Relaxed structures: CdTe/Cd0.875Mg0.125Te on CdTe(110)

Each layer is strained to the substrate's lattice, and an alloy is one quasirandom cell.

A superlattice of the two layers (Cd60Mg4Te64), relaxed in r2SCAN:
128
Lattice="9.232 0 0 0 13.056 0 0 0 36.8726" pbc="T T T"
Te 2.309 4.901 1.145
Te 6.923 4.896 1.149
Cd -0.001 6.533 1.143
Cd 4.617 6.534 1.148
Te 6.924 11.399 1.117
Cd 4.623 13.049 1.143
Te 2.309 11.423 1.156
Cd 9.225 13.046 1.153
Te 4.617 1.629 3.448
Cd 6.925 9.794 3.447
Te 0 1.63 3.456
Cd 2.308 3.264 3.452
Cd 6.924 3.263 3.457
Te 0 8.158 3.457
Te 4.617 8.16 3.46
Cd 2.308 9.791 3.462
Cd 0 0 5.765
Cd 4.617 0.001 5.761
Te 2.308 4.894 5.763
Te 6.924 4.895 5.765
Cd 0 6.527 5.766
Cd 4.616 6.527 5.767
Te 2.308 11.425 5.767
Te 6.924 11.423 5.759
Te 0 1.632 8.074
Te 4.616 1.631 8.072
Cd 2.308 3.263 8.072
Cd 6.924 3.263 8.073
Te 0 8.16 8.073
Te 4.616 8.16 8.074
Cd 2.308 9.792 8.074
Cd 6.924 9.793 8.07
Cd 0 -0.001 10.381
Cd 4.616 0 10.381
Te 2.308 4.895 10.382
Te 6.924 4.895 10.382
Cd 0 6.527 10.381
Cd 4.616 6.527 10.381
Te 2.308 11.424 10.382
Te 6.924 11.423 10.38
Te 0 1.63 12.69
Te 4.616 1.63 12.692
Cd 2.308 3.263 12.691
Cd 6.924 3.263 12.691
Te 0 8.159 12.69
Te 4.616 8.159 12.69
Cd 2.308 9.792 12.691
Cd 6.924 9.792 12.69
Cd 0 0 15
Cd 4.616 0 15.003
Te 2.308 4.895 15
Te 6.924 4.895 14.999
Cd 0 6.527 14.999
Cd 4.616 6.527 14.998
Te 2.308 11.424 15
Te 6.924 11.422 15.001
Te -0.001 1.633 17.307
Te 4.616 1.633 17.312
Cd 2.307 3.265 17.311
Cd 6.924 3.265 17.309
Te -0.001 8.158 17.309
Te 4.615 8.159 17.306
Cd 2.307 9.791 17.307
Cd 6.924 9.792 17.312
Cd -0.001 0 19.614
Cd 4.616 0.005 19.622
Te 2.308 4.893 19.622
Te 6.923 4.894 19.62
Cd -0.001 6.528 19.619
Cd 4.616 6.527 19.614
Te 2.308 11.426 19.612
Te 6.923 11.426 19.621
Te 9.23 1.628 21.924
Cd 2.314 3.254 21.926
Cd 6.916 3.254 21.922
Te 4.616 8.165 21.918
Te 9.23 8.171 21.923
Cd 2.309 9.8 21.924
Cd 6.921 9.805 21.938
Te 4.616 1.606 21.957
Te 2.308 4.904 24.225
Te 6.924 4.899 24.221
Cd -0.001 6.535 24.229
Cd 4.617 6.534 24.228
Te 2.336 11.452 24.221
Mg 4.621 13.048 24.225
Cd 9.223 13.038 24.225
Te 6.891 11.428 24.26
Te 0 1.633 26.522
Te 4.616 1.608 26.493
Cd 2.315 3.256 26.522
Cd 6.916 3.255 26.52
Te 4.647 8.19 26.521
Te 9.205 8.193 26.521
Cd 2.31 9.79 26.513
Mg 6.925 9.795 26.517
Te 2.31 4.899 28.821
Te 6.922 4.895 28.822
Cd 4.617 6.534 28.815
Cd 9.231 6.534 28.816
Te 2.309 11.426 28.82
Te 6.923 11.401 28.794
Cd 9.225 13.046 28.822
Cd 4.624 13.054 28.82
Te 4.617 1.604 31.149
Te 9.23 1.628 31.125
Cd 2.315 3.255 31.124
Cd 6.916 3.255 31.124
Te 4.617 8.165 31.125
Te 9.231 8.17 31.126
Cd 2.309 9.798 31.131
Cd 6.922 9.806 31.131
Te 2.309 4.903 33.424
Te 6.924 4.899 33.424
Cd 0 6.535 33.433
Cd 4.617 6.534 33.434
Te 2.337 11.452 33.425
Mg 4.622 13.049 33.42
Cd 9.224 13.039 33.426
Te 6.892 11.428 33.453
Te 0 1.631 35.725
Te 4.616 1.606 35.689
Cd 2.316 3.254 35.72
Cd 6.916 3.253 35.722
Te 4.647 8.191 35.727
Te 9.205 8.195 35.723
Cd 2.311 9.791 35.717
Mg 6.926 9.796 35.712
